Relaxed surfaces of CdZnSTe (R3m)

Miller indices refer to the conventional cell with roughly a = 4.2 Å, c = 20.7 Å. A slab's termination, or an adsorbate's site, needn't be the most stable one. Unless it was free, the lattice is the bulk crystal's, which may come from another functional.

A (11-20) slab (7 Cd, 7 S, 7 Te and 7 Zn atoms), relaxed in r2SCAN:
28
Lattice="7.3094 0 0 -2.4701 6.9327 0 0 0 27.1272" pbc="T T F"
Te 2.75 0.921 6.887
S 4.936 4.365 7.193
Zn 2.983 3.36 7.644
Cd -2.108 6.776 7.766
Zn 3.875 0.182 9.152
Cd 6.027 3.493 9.299
Te 1.364 4.473 9.304
S 6.079 0.928 9.385
Te 2.614 0.978 11.383
Zn 2.661 3.615 11.442
S 4.856 4.389 11.446
Cd 7.251 0.03 11.5
Zn 3.864 0.15 13.564
S 6.057 0.936 13.564
Cd 6.008 3.51 13.564
Te 1.365 4.451 13.564
Cd 7.251 0.03 15.627
Te 2.614 0.978 15.744
Zn 2.661 3.615 15.685
S 4.856 4.389 15.681
S 6.079 0.928 17.742
Cd 6.027 3.493 17.828
Te 1.364 4.473 17.823
Zn 3.875 0.182 17.975
Cd -2.108 6.776 19.361
Zn 2.983 3.36 19.483
S 4.936 4.365 19.934
Te 2.75 0.921 20.24

A (01-18) slab (7 Cd, 7 S, 7 Te and 7 Zn atoms), relaxed in r2SCAN with the first 12 atoms held:
28
Lattice="4.2491 0 0 0 11.9875 0 0 0 27.3258" pbc="T T F"
Cd 0 5.966 11.417
S 2.125 4.505 11.471
Te 2.125 10.604 11.62
Zn 0 0.158 11.681
Cd 2.125 2.954 13.531
S 0 1.493 13.585
Te 0 7.591 13.733
Zn 2.125 9.133 13.795
Cd 0 11.929 15.644
S 2.125 10.468 15.698
Te 2.125 4.579 15.847
Zn 0 6.121 15.909
Te 2.125 4.581 7.169
S 2.125 10.366 7.176
Cd 0 11.517 7.761
Zn 0 5.816 7.888
Cd 2.125 8.967 9.267
S 0 7.518 9.389
Te 0 1.684 9.522
Zn 2.125 3.264 9.458
S 0 7.53 17.756
Cd 2.125 8.997 17.827
Te 0 1.557 17.989
Zn 2.125 3.135 18.106
Cd 0 5.611 19.372
Zn 0 11.542 19.61
S 2.125 4.484 19.974
Te 2.125 10.291 20.33

A (01-15) slab (6 Cd, 6 S, 6 Te and 6 Zn atoms), relaxed in r2SCAN with the first 10 atoms held:
24
Lattice="4.2491 0 0 2.1245 9.2208 0 0 0 29.6655" pbc="T T F"
S 2.125 7.246 11.484
Zn 4.249 3.062 12.686
Te 2.125 1.547 12.979
Cd 2.125 6.208 13.845
S 4.249 4.798 14.232
Zn 2.125 0.615 15.433
Te 2.125 8.321 15.727
Cd 4.249 3.76 16.593
S 2.125 2.351 16.98
Zn 2.125 7.388 18.181
Te 2.125 6.296 7.21
Zn 4.249 7.628 7.678
S 2.125 0.399 8.764
Cd 4.249 1.704 9.011
Zn 2.125 5.64 9.789
Te 4.249 4.132 10.235
Cd 4.249 8.615 11.266
Te 4.249 5.842 18.495
Cd 2.125 1.485 19.5
S 2.125 9.216 19.588
Zn 4.249 4.852 21.098
Te 2.125 3.344 21.525
Cd 2.125 7.677 21.608
S 4.249 6.749 22.433
